Relaxed structures: I4/mmm NbGa3(112) on P21/c Bi2O3(010)

3 cells of NbGa3(112) on 2 of Bi2O3(010), with [1-31] along [001]; the film is strained by +1.3% and −2.6% in the plane and +0.7% along its normal. The learned potential PET-MAD placed the film on the substrate, for up to three pairs of terminations. DFT then relaxed up to 6 Å on each side of the interface, with the rest of the substrate held and the rest of the film rigid, and the same atoms of each slab alone.

The interface (40 Bi, 54 Ga, 18 Nb and 60 O atoms), relaxed in r2SCAN+rVV10:
172
Lattice="2.8711 6.8692 0 -8.8677 6.8692 0 0 0 48" pbc="T T F"
O -5.339 4.808 7.254
O 0.53 4.808 7.254
Bi -3.506 5.796 7.317
Bi 2.363 5.796 7.317
O -2.486 4.24 8.311
O -5.484 11.11 8.311
Bi -5.437 8.687 8.447
Bi 0.433 8.687 8.447
O -7.369 6.897 8.594
O -1.5 6.897 8.594
Bi -0.533 4.848 9.083
O -4.286 6.756 9.062
O 1.583 6.756 9.062
Bi -3.532 11.717 9.083
O -0.558 2.51 9.202
O -3.557 9.379 9.202
Bi -8.352 7.727 10.264
Bi -2.483 7.727 10.264
O -6.361 8.892 10.32
O -0.492 8.892 10.32
O -2.007 5.469 11.273
O -5.005 12.339 11.273
Bi -3.908 4.389 11.368
Bi -6.907 11.258 11.368
O -4.909 6.01 12.47
O 0.961 6.01 12.47
Bi -5.054 8.404 12.485
Bi 0.815 8.404 12.485
O 0.051 3.356 12.598
O -2.947 10.225 12.598
O -3.049 3.513 13.113
O -6.048 10.383 13.113
Bi -6.812 5.334 13.225
Bi -0.943 5.334 13.225
O -6.958 7.728 13.24
O -1.088 7.728 13.24
Bi 0.916 2.506 14.362
Bi -2.083 9.376 14.362
O -1.03 1.423 14.476
O -4.029 8.292 14.476
O -5.464 4.857 15.264
O 0.405 4.857 15.264
Bi -3.518 5.941 15.377
Bi 2.351 5.941 15.377
Bi -2.378 1.9 16.514
O -2.524 4.293 16.499
Bi -5.376 8.769 16.514
O -5.522 11.163 16.499
O -7.483 6.948 16.627
O -1.614 6.948 16.627
O -4.383 6.79 17.141
O 1.487 6.79 17.141
O -0.475 2.576 17.269
Bi -0.62 4.97 17.254
O -3.473 9.445 17.269
Bi -3.618 11.839 17.254
Bi -8.348 7.798 18.391
Bi -2.479 7.798 18.391
O -6.402 8.881 18.504
O -0.532 8.881 18.504
O -1.968 5.447 19.293
O -4.966 12.316 19.293
Bi -3.914 4.363 19.406
Bi -6.912 11.232 19.406
O -4.909 6.01 20.528
O 0.961 6.01 20.528
Bi -5.054 8.404 20.543
Bi 0.815 8.404 20.543
O 0.051 3.356 20.656
O -2.947 10.225 20.656
O -3.049 3.513 21.17
O -6.974 7.718 21.212
O -1.123 7.725 21.171
O -6.048 10.383 21.17
Bi -6.782 5.338 21.257
Bi -0.941 5.354 21.257
Bi 0.89 2.487 22.419
Bi -2.058 9.392 22.412
O -1.214 1.528 22.608
O -4.147 8.429 22.581
O -5.325 4.741 23.322
O 0.554 4.694 23.338
Bi -6.408 12.733 23.262
Bi -3.306 5.918 23.48
O -5.337 11.149 24.257
O -1.374 6.763 24.357
O -7.433 6.887 24.437
O -2.394 4.231 24.501
Bi -5.232 8.834 24.483
Bi 0.502 8.7 24.587
O 1.597 6.69 25.017
O -4.36 6.77 25.12
O -0.428 2.473 25.217
Bi -6.335 4.912 25.179
Bi -0.468 5.012 25.232
O -3.386 9.509 25.181
Bi -8.451 7.669 26.187
Bi -2.697 7.668 26.71
O -6.581 9.492 26.753
O 0.278 7.944 26.882
Nb -6.49 9.732 28.544
Nb 0.351 7.517 28.646
Ga -1.904 5.901 28.659
Ga -4.011 10.983 28.702
Ga 0.286 4.665 28.927
Ga -6.286 12.688 28.882
Ga -0.194 2 28.979
Ga -2.404 3.473 28.952
Ga -6.655 6.898 29.036
Ga -4.314 8.086 28.98
Ga -1.892 9.305 28.983
Nb -4.469 5.226 29.135
Ga 0.938 6.197 31.139
Ga -3.729 6.833 31.245
Ga -1.336 7.919 31.2
Ga -5.969 8.602 31.203
Ga -5.69 11.422 31.224
Ga -1.731 2.229 31.301
Ga 0.683 3.39 31.295
Ga -3.918 3.896 31.283
Nb -1.509 5.105 31.297
Ga -6.149 5.681 31.288
Nb -8.394 7.396 31.269
Nb -3.512 9.698 31.287
Nb 1.471 5.019 33.539
Ga -7.835 6.16 33.539
Ga -2.963 8.425 33.533
Ga -1.193 0.991 33.572
Nb -3.398 2.715 33.569
Ga -0.966 3.875 33.568
Ga -5.617 4.447 33.583
Ga -3.195 5.592 33.563
Ga -0.738 6.736 33.558
Nb -5.408 7.317 33.566
Ga -7.611 9.024 33.589
Ga -5.19 10.168 33.566
Nb -0.43 2.63 35.854
Ga -2.642 4.349 35.86
Ga -0.214 5.492 35.851
Ga -4.864 6.068 35.855
Ga 2.228 6.638 35.86
Nb -2.429 7.21 35.854
Ga -7.083 7.782 35.851
Ga 0.006 8.358 35.855
Ga -4.641 8.928 35.86
Ga -2.213 10.071 35.851
Ga -6.863 10.648 35.855
Nb -4.427 11.789 35.854
Ga 0.078 1.437 38.135
Nb -4.323 4.792 38.148
Ga -1.921 6.016 38.135
Nb 0.547 7.082 38.148
Nb -6.322 9.372 38.148
Ga -3.92 10.596 38.135
Ga -2.138 3.082 38.17
Ga 0.344 4.25 38.177
Ga -6.525 6.54 38.177
Ga -4.137 7.661 38.17
Ga -1.655 8.829 38.177
Ga -6.136 12.241 38.17
Nb -1.375 4.701 40.3
Nb -8.244 6.99 40.3
Nb -3.374 9.28 40.3
Ga -1.531 1.846 40.471
Ga 0.812 2.93 40.457
Ga -6.057 5.22 40.457
Ga -3.53 6.426 40.471
Ga -1.187 7.51 40.457
Ga -5.529 11.005 40.471
Ga -3.804 3.538 40.795
Ga 1.066 5.828 40.795
Ga -5.803 8.118 40.795

The strained slab of I4/mmm NbGa3(112) alone (54 Ga and 18 Nb atoms), relaxed in r2SCAN+rVV10:
72
Lattice="2.8711 6.8692 0 -8.8677 6.8692 0 0 0 25.6" pbc="T T F"
Ga -0.083 1.745 6.754
Ga -2.082 6.325 6.754
Ga -4.081 10.904 6.754
Ga -2.348 3.477 7.007
Ga 0.19 4.661 7.023
Ga -6.679 6.951 7.023
Ga -4.347 8.056 7.007
Ga -1.809 9.24 7.023
Ga -6.346 12.636 7.007
Nb -4.51 5.178 7.199
Nb 0.36 7.467 7.199
Nb -6.509 9.757 7.199
Ga -1.732 2.219 9.318
Ga 0.669 3.347 9.33
Ga -3.925 3.846 9.341
Ga -6.2 5.637 9.33
Ga 0.945 6.136 9.341
Ga -3.731 6.798 9.318
Ga -1.33 7.927 9.33
Ga -5.924 8.425 9.341
Ga -5.729 11.378 9.318
Nb -1.537 5.099 9.35
Nb -8.406 7.389 9.35
Nb -3.536 9.679 9.35
Ga -1.229 0.976 11.631
Ga -0.996 3.837 11.622
Ga -5.642 4.419 11.641
Ga -3.228 5.556 11.631
Ga -7.865 6.126 11.622
Ga -0.773 6.709 11.641
Ga -2.995 8.416 11.622
Ga -7.641 8.998 11.641
Ga -5.227 10.135 11.631
Nb -3.434 2.7 11.678
Nb 1.436 4.99 11.678
Nb -5.433 7.28 11.678
Nb -0.463 2.603 13.939
Ga -2.675 4.321 13.945
Ga -0.248 5.464 13.937
Ga -4.898 6.04 13.94
Ga 2.195 6.611 13.945
Nb -2.462 7.182 13.939
Ga -7.116 7.754 13.937
Ga -0.028 8.33 13.94
Ga -4.674 8.9 13.945
Ga -2.246 10.043 13.937
Ga -6.897 10.62 13.94
Nb -4.461 11.761 13.939
Ga 0.044 1.409 16.22
Nb -4.357 4.764 16.233
Ga -1.954 5.989 16.22
Nb 0.513 7.054 16.233
Nb -6.356 9.344 16.233
Ga -3.953 10.568 16.22
Ga -2.172 3.054 16.255
Ga 0.31 4.222 16.262
Ga -6.559 6.512 16.262
Ga -4.171 7.633 16.255
Ga -1.689 8.802 16.262
Ga -6.17 12.213 16.255
Nb -1.409 4.673 18.385
Nb -8.278 6.963 18.385
Nb -3.408 9.252 18.385
Ga 0.778 2.903 18.542
Ga -6.091 5.192 18.542
Ga -1.221 7.482 18.542
Ga -1.565 1.818 18.556
Ga -3.564 6.398 18.556
Ga -5.562 10.977 18.556
Ga -3.838 3.511 18.88
Ga 1.032 5.8 18.88
Ga -5.837 8.09 18.88
